Relaxed surfaces of Ho3CoI3 (P21/m)

Miller indices refer to the conventional cell with roughly a = 8.8 Å, b = 4.1 Å, c = 12.2 Å, beta = 93.6°. A slab's termination, or an adsorbate's site, needn't be the most stable one. Unless it was free, the lattice is the bulk crystal's, which may come from another functional.

A (001) slab (4 Co, 12 Ho and 12 I atoms), relaxed in RPBE:
28
Lattice="8.3621 0 0 0.0003 9.1129 0 0 0 25.1861" pbc="T T F"
I 1.045 1.412 7.669
I 5.226 1.412 7.669
I 1.046 6.27 8.094
I 5.227 6.27 8.094
Ho 3.136 8.469 8.838
Ho 7.317 8.469 8.838
I 3.136 3.887 10.947
I 7.317 3.887 10.947
Ho 1.045 1.295 11.02
Ho 5.226 1.295 11.02
Ho 1.046 7.007 11.444
Ho 5.227 7.007 11.444
Co 3.136 8.753 11.521
Co 7.317 8.753 11.521
Co 1.045 0.36 13.665
Co 5.226 0.36 13.665
Ho 3.136 2.106 13.743
Ho 7.317 2.106 13.743
I 1.046 5.226 14.239
I 5.227 5.226 14.239
Ho 3.136 7.818 14.166
Ho 7.317 7.818 14.166
Ho 1.045 0.644 16.348
Ho 5.226 0.644 16.348
I 3.136 2.843 17.092
I 7.317 2.843 17.092
I 3.136 7.701 17.517
I 7.317 7.701 17.517

A (001) slab with H added as an adsorbate (4 Co, 1 H, 12 Ho and 12 I atoms), relaxed in RPBE with the first 18 atoms held:
29
Lattice="8.3621 0 0 0.0003 9.1129 0 0 0 25.1861" pbc="T T F"
I 1.045 1.412 6.419
I 5.226 1.412 6.419
I 1.045 6.27 6.844
I 5.227 6.27 6.844
Ho 3.136 8.469 7.588
Ho 7.317 8.469 7.588
I 3.136 3.887 9.697
I 7.317 3.887 9.697
Ho 1.045 1.295 9.77
Ho 5.226 1.295 9.77
Ho 1.046 7.007 10.194
Ho 5.227 7.007 10.194
Co 3.136 8.753 10.271
Co 7.317 8.753 10.271
Co 1.045 0.36 12.415
Co 5.226 0.36 12.415
Ho 3.136 2.106 12.493
Ho 7.317 2.106 12.493
Ho 3.19 7.798 12.921
Ho 7.263 7.798 12.921
I 1.045 5.174 12.958
I 5.227 5.227 13.002
H 1.046 8.261 13.536
Ho 1.045 0.677 15.106
Ho 5.226 0.655 15.098
I 3.13 2.861 15.838
I 7.323 2.861 15.838
I 3.128 7.729 16.267
I 7.325 7.729 16.267

A (001) slab with H added as an adsorbate (4 Co, 1 H, 12 Ho and 12 I atoms), relaxed in RPBE with the first 18 atoms held:
29
Lattice="8.3621 0 0 0.0003 9.1129 0 0 0 25.1861" pbc="T T F"
I 1.045 1.412 6.419
I 5.226 1.412 6.419
I 1.046 6.27 6.844
I 5.227 6.27 6.844
Ho 3.136 8.469 7.588
Ho 7.317 8.469 7.588
I 3.136 3.887 9.697
I 7.317 3.887 9.697
Ho 1.045 1.295 9.77
Ho 5.226 1.295 9.77
Ho 1.046 7.007 10.194
Ho 5.227 7.007 10.194
Co 3.136 8.753 10.271
Co 7.317 8.753 10.271
Co 1.045 0.36 12.415
Co 5.226 0.36 12.415
Ho 3.136 2.106 12.493
Ho 7.317 2.106 12.493
Ho 3.161 7.779 12.901
Ho 7.293 7.779 12.901
I 1.046 5.219 12.989
I 5.227 5.192 12.99
H 1.045 1.719 13.27
Ho 1.045 0.531 15.146
Ho 5.226 0.608 15.09
I 3.112 2.778 15.841
I 7.341 2.778 15.841
I 3.144 7.632 16.265
I 7.309 7.632 16.265
